Relaxed structures: R-3m Pt3Te4(0001) on I4/m Zr5Te4(100)

6 cells of Pt3Te4(0001) on 2 of Zr5Te4(100), with [1-210] along [001]; the film is strained by +4.0% and −3.2% in the plane and +0.0% along its normal. The learned potential PET-MAD placed the film on the substrate, for up to three pairs of terminations. DFT then relaxed up to 6 Å on each side of the interface, with the rest of the substrate held and the rest of the film rigid, and the same atoms of each slab alone.

The interface (18 Pt, 48 Te and 30 Zr atoms), relaxed in r2SCAN+rVV10:
96
Lattice="3.8696 0 0 0 21.6084 0 0 0 43.2" pbc="T T F"
Te 3.866 10.201 7.346
Te 3.866 21.005 7.346
Zr 1.93 1.252 8.491
Zr 1.93 12.057 8.491
Zr 1.932 8.904 9.118
Zr 1.932 19.708 9.118
Te 3.866 3.031 9.754
Te 3.866 13.835 9.754
Zr 3.868 10.79 10.433
Zr 3.868 21.595 10.433
Te 3.868 7.696 10.932
Te 3.868 18.5 10.932
Zr 1.934 2.08 11.787
Zr 1.934 12.885 11.787
Zr 1.934 9.36 12.443
Zr 1.934 20.164 12.443
Te 1.934 4.84 12.776
Te 1.934 15.645 12.776
Te 0 0.557 13.436
Te 0 11.361 13.436
Zr 0 6.83 13.737
Zr 0 17.634 13.737
Zr 0 3.342 14.369
Zr 0 14.146 14.369
Te 1.935 8.443 15.24
Te 1.935 19.247 15.24
Zr 1.935 5.402 15.797
Zr 1.935 16.206 15.797
Te 1.935 2.361 16.354
Te 1.935 13.166 16.354
Zr 0 7.462 17.225
Zr 0 18.266 17.225
Zr 0 3.974 17.857
Zr 0 14.778 17.857
Te 0 10.247 18.158
Te 0 21.051 18.158
Te 1.935 16.771 18.829
Te 1.935 5.99 18.859
Zr 1.935 1.447 19.105
Zr 1.934 12.265 19.113
Zr 1.935 19.53 19.796
Zr 1.934 8.781 19.895
Te 0 3.066 20.602
Te 3.868 13.908 20.598
Zr 0.001 21.558 21.128
Zr 3.868 10.816 21.188
Te 0 18.59 21.912
Te 3.867 7.902 22.087
Zr 1.935 1.873 22.378
Zr 1.932 12.775 22.408
Zr 1.934 20.203 23.45
Zr 1.931 9.45 23.786
Te 0 0.607 24.04
Te 3.865 11.577 24.088
Te 3.86 9.014 26.207
Te 1.92 5.586 26.439
Te 3.858 16.555 26.424
Te 1.925 13.049 26.47
Te 1.924 20.079 26.493
Te 3.853 2.122 26.825
Pt 1.924 10.562 27.407
Pt 3.855 6.846 27.659
Pt 3.859 14.268 27.677
Pt 1.923 17.745 27.714
Pt 3.858 21.336 27.823
Pt 1.919 3.429 27.897
Pt 3.858 11.783 28.903
Pt 1.921 8.213 29.011
Pt 1.924 15.423 29.161
Pt 3.857 18.958 29.207
Pt 1.923 1.016 29.281
Pt 3.854 4.659 29.292
Te 3.855 9.495 30.157
Te 1.924 12.995 30.221
Te 1.919 5.981 30.398
Te 3.859 16.645 30.399
Te 1.923 20.241 30.386
Te 3.857 2.298 30.517
Te 3.856 0.024 33.056
Te 1.921 3.625 33.056
Te 3.856 7.226 33.056
Te 1.921 10.828 33.056
Te 3.856 14.429 33.056
Te 1.921 18.03 33.056
Pt 1.922 1.279 34.436
Pt 3.857 4.88 34.436
Pt 1.922 8.482 34.436
Pt 3.857 12.083 34.436
Pt 1.922 15.684 34.436
Pt 3.857 19.286 34.436
Te 3.858 2.539 35.835
Te 1.923 6.141 35.835
Te 3.858 9.742 35.835
Te 1.923 13.344 35.835
Te 3.858 16.945 35.835
Te 1.923 20.547 35.835

The strained slab of R-3m Pt3Te4(0001) alone (18 Pt and 24 Te atoms), relaxed in r2SCAN+rVV10:
42
Lattice="3.8696 0 0 0 21.6084 0 0 0 22.4" pbc="T T F"
Te 3.853 2.083 6.552
Te 1.918 5.684 6.552
Te 3.853 9.286 6.552
Te 1.918 12.887 6.552
Te 3.853 16.488 6.552
Te 1.918 20.09 6.552
Pt 1.918 3.366 7.744
Pt 3.853 6.967 7.744
Pt 1.918 10.569 7.744
Pt 3.853 14.17 7.744
Pt 1.918 17.771 7.744
Pt 3.853 21.373 7.744
Pt 1.918 1.013 9.202
Pt 3.853 4.615 9.202
Pt 1.918 8.216 9.202
Pt 3.852 11.817 9.202
Pt 1.918 15.419 9.202
Pt 3.853 19.02 9.202
Te 3.853 2.288 10.415
Te 1.918 5.89 10.415
Te 3.852 9.491 10.415
Te 1.918 13.093 10.415
Te 3.853 16.694 10.415
Te 1.918 20.295 10.415
Te 1.914 3.587 13.098
Te 3.849 7.188 13.098
Te 1.914 10.789 13.098
Te 3.849 14.391 13.098
Te 1.914 17.992 13.098
Te 3.849 21.593 13.098
Pt 1.915 1.24 14.478
Pt 3.849 4.842 14.478
Pt 1.915 8.443 14.478
Pt 3.849 12.045 14.478
Pt 1.915 15.646 14.478
Pt 3.849 19.247 14.478
Te 3.851 2.501 15.877
Te 1.916 6.103 15.877
Te 3.851 9.704 15.877
Te 1.916 13.305 15.877
Te 3.851 16.907 15.877
Te 1.916 20.508 15.877

The interface (18 Pt, 48 Te and 30 Zr atoms), relaxed in r2SCAN+rVV10:
96
Lattice="3.8696 0 0 0 21.6084 0 0 0 43.2" pbc="T T F"
Te 3.866 10.201 7.367
Te 3.866 21.005 7.367
Zr 1.93 1.252 8.511
Zr 1.93 12.057 8.511
Zr 1.932 8.904 9.138
Zr 1.932 19.708 9.138
Te 3.866 3.031 9.774
Te 3.866 13.835 9.774
Zr 3.868 10.79 10.453
Zr 3.868 21.595 10.453
Te 3.868 7.696 10.952
Te 3.868 18.5 10.952
Zr 1.934 2.08 11.807
Zr 1.934 12.885 11.807
Zr 1.934 9.36 12.463
Zr 1.934 20.164 12.463
Te 1.934 4.84 12.796
Te 1.934 15.645 12.796
Te 0 0.557 13.456
Te 0 11.361 13.456
Zr 0 6.83 13.757
Zr 0 17.634 13.757
Zr 0 3.342 14.389
Zr 0 14.146 14.389
Te 1.935 8.443 15.26
Te 1.935 19.247 15.26
Zr 1.935 5.402 15.817
Zr 1.935 16.206 15.817
Te 1.935 2.361 16.374
Te 1.935 13.166 16.374
Zr 0 7.462 17.245
Zr 0 18.266 17.245
Zr 0 3.974 17.877
Zr 0 14.778 17.877
Te 0 10.247 18.178
Te 0 21.051 18.178
Te 1.935 5.964 18.845
Te 1.935 16.793 18.873
Zr 1.934 1.453 19.141
Zr 1.935 12.247 19.13
Zr 1.935 8.718 19.81
Zr 1.935 19.576 19.912
Te 3.869 3.109 20.607
Te 0 13.87 20.624
Zr 0.001 10.744 21.144
Zr 0 0.009 21.219
Te 0 7.769 21.916
Te 0 18.687 22.082
Zr 1.934 1.963 22.389
Zr 1.935 12.66 22.384
Zr 1.935 9.387 23.437
Zr 1.934 20.275 23.727
Te 0 11.383 24.05
Te 3.868 0.813 24.138
Te 0.001 19.825 26.175
Te 3.864 5.653 26.534
Te 1.93 9.268 26.496
Te 1.931 16.346 26.547
Te 1.928 2.213 26.602
Te 3.863 12.97 26.822
Pt 1.926 21.364 27.733
Pt 3.866 17.659 27.837
Pt 1.929 6.912 27.905
Pt 3.863 3.372 28.01
Pt 3.864 10.527 27.969
Pt 1.929 14.152 28.165
Te 1.931 19.001 29.122
Te 3.858 0.934 29.201
Te 3.864 8.141 29.295
Te 1.928 4.623 29.375
Te 1.929 11.727 29.427
Te 3.863 15.465 29.459
Te 1.928 2.258 31.947
Te 3.863 5.859 31.947
Te 1.928 9.46 31.947
Te 3.863 13.062 31.947
Te 1.928 16.663 31.947
Te 3.863 20.265 31.947
Pt 3.863 3.532 33.165
Pt 1.928 7.134 33.165
Pt 3.863 10.735 33.165
Pt 1.928 14.336 33.165
Pt 3.863 17.938 33.165
Pt 1.928 21.539 33.165
Pt 3.864 1.188 34.629
Pt 1.93 4.79 34.629
Pt 3.864 8.391 34.629
Pt 1.93 11.992 34.629
Pt 3.864 15.594 34.629
Pt 1.93 19.195 34.629
Te 1.931 2.47 35.819
Te 3.865 6.071 35.819
Te 1.931 9.673 35.819
Te 3.865 13.274 35.819
Te 1.931 16.875 35.819
Te 3.865 20.477 35.819

The strained slab of R-3m Pt3Te4(0001) alone (18 Pt and 24 Te atoms), relaxed in r2SCAN+rVV10:
42
Lattice="3.8696 0 0 0 21.6084 0 0 0 22.4" pbc="T T F"
Te 1.931 2.027 6.572
Te 3.866 5.628 6.57
Te 1.931 9.23 6.573
Te 3.866 12.831 6.571
Te 1.931 16.432 6.572
Te 3.866 20.034 6.571
Pt 3.865 3.28 7.954
Pt 1.931 6.879 7.953
Pt 3.865 10.483 7.954
Pt 1.931 14.082 7.954
Pt 3.865 17.684 7.954
Pt 1.931 21.286 7.954
Te 3.866 0.92 9.322
Te 1.931 4.521 9.323
Te 3.866 8.123 9.321
Te 1.931 11.724 9.323
Te 3.866 15.325 9.322
Te 1.931 18.927 9.322
Te 1.934 2.24 12.003
Te 3.868 5.841 12.003
Te 1.934 9.443 12.003
Te 3.868 13.044 12.003
Te 1.934 16.645 12.003
Te 3.868 20.247 12.003
Pt 3.868 3.515 13.221
Pt 1.934 7.116 13.221
Pt 3.868 10.717 13.221
Pt 1.934 14.319 13.221
Pt 3.868 17.92 13.221
Pt 1.934 21.522 13.221
Pt 0 1.17 14.685
Pt 1.935 4.772 14.685
Pt 0 8.373 14.685
Pt 1.935 11.975 14.685
Pt 0 15.576 14.685
Pt 1.935 19.177 14.685
Te 1.936 2.452 15.875
Te 0.001 6.054 15.875
Te 1.936 9.655 15.875
Te 0.001 13.256 15.875
Te 1.936 16.858 15.875
Te 0.001 20.459 15.875
